Relaxed surfaces of PtSe4 (P21/c)

Miller indices refer to the conventional cell with roughly a = 7.0 Å, b = 5.0 Å, c = 6.9 Å, beta = 93.3°. A slab's termination, or an adsorbate's site, needn't be the most stable one. Unless it was free, the lattice is the bulk crystal's, which may come from another functional.

A (100) slab (4 Pt and 16 Se atoms), relaxed in r2SCAN:
20
Lattice="4.9801 0 0 0 6.8947 0 0 0 24.6634" pbc="T T F"
Se 0.875 3.445 6.989
Se 1.615 6.892 6.989
Se 3.445 1.344 7.572
Se 4.025 4.791 7.572
Pt 2.486 3.252 8.9
Pt 0.004 6.7 8.9
Se 0.956 1.714 10.234
Se 1.534 5.161 10.234
Se 4.096 3.063 10.811
Se 3.374 6.511 10.811
Se 0.884 3.183 13.852
Se 1.606 6.631 13.852
Se 3.446 1.085 14.429
Se 4.024 4.533 14.429
Pt 2.494 2.994 15.763
Pt 4.977 6.442 15.763
Se 0.955 1.455 17.091
Se 1.535 4.903 17.091
Se 4.105 2.802 17.674
Se 3.365 6.249 17.674

A (100) slab with OH added as an adsorbate (1 H, 1 O, 8 Pt and 32 Se atoms), relaxed in r2SCAN with the first 20 atoms held:
42
Lattice="4.9801 6.8947 0 -4.9801 6.8947 0 0 0 24.6634" pbc="T T F"
Se 0.875 3.445 5.739
Se -3.365 6.892 5.739
Se 1.615 6.892 5.739
Se 0.875 10.34 5.739
Se -0.955 4.791 6.322
Se -1.535 8.239 6.322
Se 3.445 8.239 6.322
Se -0.955 11.686 6.322
Pt 0.004 6.7 7.65
Pt -2.494 10.147 7.65
Pt 2.486 10.147 7.65
Pt 0.004 13.594 7.65
Se 0.956 1.714 8.984
Se -3.446 5.161 8.984
Se 1.534 5.161 8.984
Se 0.956 8.609 8.984
Se -0.884 3.063 9.561
Se -1.606 6.511 9.561
Se 3.374 6.511 9.561
Se -0.884 9.958 9.561
Se 0.798 3.194 12.612
Se 1.521 6.636 12.595
Se -3.442 6.668 12.573
Se 0.821 10.08 12.628
Se 3.347 8.013 13.143
Se -1.036 4.547 13.195
Se -1.592 7.99 13.171
Se -1.021 11.452 13.159
Pt -0.072 6.456 14.53
Pt -2.574 9.907 14.514
Pt 2.433 9.928 14.547
Pt -0.09 13.397 14.472
Se 0.854 1.495 15.805
Se -3.477 5.016 15.833
Se 1.436 4.917 15.85
Se 0.983 8.292 15.901
Se -0.875 9.896 16.325
Se 3.241 6.361 16.374
Se -0.932 2.834 16.459
Se -1.599 6.207 16.507
H -1.977 8.326 17.544
O -1.59 9.191 17.796

A (100) slab with OH added as an adsorbate (1 H, 1 O, 8 Pt and 32 Se atoms), relaxed in r2SCAN with the first 20 atoms held:
42
Lattice="4.9801 6.8947 0 -4.9801 6.8947 0 0 0 24.6634" pbc="T T F"
Se 0.875 3.445 5.739
Se -3.365 6.892 5.739
Se 1.615 6.892 5.739
Se 0.875 10.34 5.739
Se -0.955 4.791 6.322
Se -1.535 8.239 6.322
Se 3.445 8.239 6.322
Se -0.955 11.686 6.322
Pt 0.004 6.7 7.65
Pt -2.494 10.147 7.65
Pt 2.486 10.147 7.65
Pt 0.004 13.594 7.65
Se 0.956 1.714 8.984
Se -3.446 5.161 8.984
Se 1.534 5.161 8.984
Se 0.956 8.609 8.984
Se -0.884 3.063 9.561
Se -1.606 6.511 9.561
Se 3.374 6.511 9.561
Se -0.884 9.958 9.561
Se 0.783 3.183 12.585
Se -3.492 6.625 12.606
Se 1.531 6.655 12.557
Se 0.824 10.086 12.641
Se -1.653 7.992 13.118
Se -1.058 4.508 13.186
Se 3.363 7.976 13.204
Se -1.024 11.426 13.181
Pt -0.111 6.476 14.436
Pt -2.587 9.907 14.489
Pt 2.398 9.883 14.585
Pt -0.102 13.333 14.553
Se 1.425 4.94 15.744
Se 0.79 8.357 15.824
Se 0.952 1.424 15.906
Se 1.424 11.794 15.889
Se -1.722 6.328 16.357
Se -0.982 9.754 16.414
Se 3.257 6.165 16.468
Se -1.206 2.342 16.635
H -0.878 4.539 17.304
O -0.732 3.657 17.734

A (100) slab with O2H added as an adsorbate (1 H, 2 O, 8 Pt and 32 Se atoms), relaxed in r2SCAN with the first 20 atoms held:
43
Lattice="4.9801 6.8947 0 -4.9801 6.8947 0 0 0 24.6634" pbc="T T F"
Se 0.875 3.445 5.739
Se -3.365 6.892 5.739
Se 1.615 6.892 5.739
Se 0.875 10.34 5.739
Se -0.955 4.791 6.322
Se -1.535 8.239 6.322
Se 3.445 8.239 6.322
Se -0.955 11.686 6.322
Pt 0.004 6.7 7.65
Pt -2.494 10.147 7.65
Pt 2.486 10.147 7.65
Pt 0.004 13.594 7.65
Se 0.956 1.714 8.984
Se -3.446 5.161 8.984
Se 1.534 5.161 8.984
Se 0.956 8.609 8.984
Se -0.884 3.063 9.561
Se -1.606 6.511 9.561
Se 3.374 6.511 9.561
Se -0.884 9.958 9.561
Se 0.791 3.174 12.612
Se 1.54 6.614 12.595
Se -3.447 6.652 12.583
Se 0.829 10.06 12.631
Se -1.036 4.533 13.198
Se -1.589 7.973 13.155
Se 3.361 7.992 13.166
Se -1.014 11.442 13.15
Pt -0.066 6.445 14.521
Pt -2.582 9.885 14.503
Pt -0.076 13.368 14.497
Pt 2.442 9.916 14.553
Se 0.866 1.469 15.84
Se 1.421 4.892 15.85
Se -3.438 5.017 15.854
Se 0.979 8.277 15.896
Se -0.807 9.919 16.207
Se 3.27 6.261 16.415
Se -0.929 2.823 16.463
Se -1.612 6.306 16.479
O -1.62 9.368 17.769
O -0.987 10.047 18.869
H -1.47 10.89 18.88

A (100) slab with O2H added as an adsorbate (1 H, 2 O, 8 Pt and 32 Se atoms), relaxed in r2SCAN with the first 20 atoms held:
43
Lattice="4.9801 6.8947 0 -4.9801 6.8947 0 0 0 24.6634" pbc="T T F"
Se 0.875 3.445 5.739
Se -3.365 6.892 5.739
Se 1.615 6.892 5.739
Se 0.875 10.34 5.739
Se -0.955 4.791 6.322
Se -1.535 8.239 6.322
Se 3.445 8.239 6.322
Se -0.955 11.686 6.322
Pt 0.004 6.7 7.65
Pt -2.494 10.147 7.65
Pt 2.486 10.147 7.65
Pt 0.004 13.594 7.65
Se 0.956 1.714 8.984
Se -3.446 5.161 8.984
Se 1.534 5.161 8.984
Se 0.956 8.609 8.984
Se -0.884 3.063 9.561
Se -1.606 6.511 9.561
Se 3.374 6.511 9.561
Se -0.884 9.958 9.561
Se 0.968 3.218 12.572
Se -3.297 6.628 12.622
Se 1.704 6.629 12.622
Se 0.973 10.078 12.588
Se -0.853 11.458 13.142
Se -0.884 4.542 13.165
Se -1.454 8 13.16
Se 3.537 7.991 13.186
Pt 0.104 6.449 14.525
Pt -2.39 9.943 14.475
Pt 2.576 9.902 14.518
Pt 0.066 13.376 14.536
Se 0.983 1.571 15.825
Se 1.645 4.925 15.837
Se -3.464 4.843 15.888
Se 1.083 8.359 15.854
Se -1.638 6.459 16.277
Se 3.436 6.293 16.449
Se -0.745 9.776 16.378
Se -0.844 2.848 16.464
O -0.87 5.714 17.785
O -1.497 6.304 18.942
H -2.136 5.612 19.174

A (100) slab (8 Pt and 32 Se atoms), relaxed in r2SCAN with the first 20 atoms held:
40
Lattice="4.9801 6.8947 0 -4.9801 6.8947 0 0 0 24.6634" pbc="T T F"
Se 0.875 3.445 5.739
Se -3.365 6.892 5.739
Se 1.615 6.892 5.739
Se 0.875 10.34 5.739
Se -0.955 4.791 6.322
Se -1.535 8.239 6.322
Se 3.445 8.239 6.322
Se -0.955 11.686 6.322
Pt 0.004 6.7 7.65
Pt -2.494 10.147 7.65
Pt 2.486 10.147 7.65
Pt 0.004 13.594 7.65
Se 0.956 1.714 8.984
Se -3.446 5.161 8.984
Se 1.534 5.161 8.984
Se 0.956 8.609 8.984
Se -0.884 3.063 9.561
Se -1.606 6.511 9.561
Se 3.374 6.511 9.561
Se -0.884 9.958 9.561
Se 0.837 3.239 12.594
Se -3.422 6.689 12.592
Se 1.558 6.689 12.59
Se 0.838 10.138 12.592
Se -1.004 4.591 13.169
Se -1.579 8.038 13.168
Se 3.399 8.038 13.168
Se -1.005 11.485 13.169
Pt -0.048 6.499 14.502
Pt -2.535 9.946 14.503
Pt 2.445 9.948 14.503
Pt -0.051 13.394 14.502
Se 0.907 1.514 15.831
Se -3.494 4.962 15.831
Se 1.489 4.96 15.83
Se 0.91 8.408 15.831
Se -0.922 2.863 16.413
Se -1.66 6.307 16.412
Se 3.32 6.306 16.414
Se -0.923 9.752 16.415
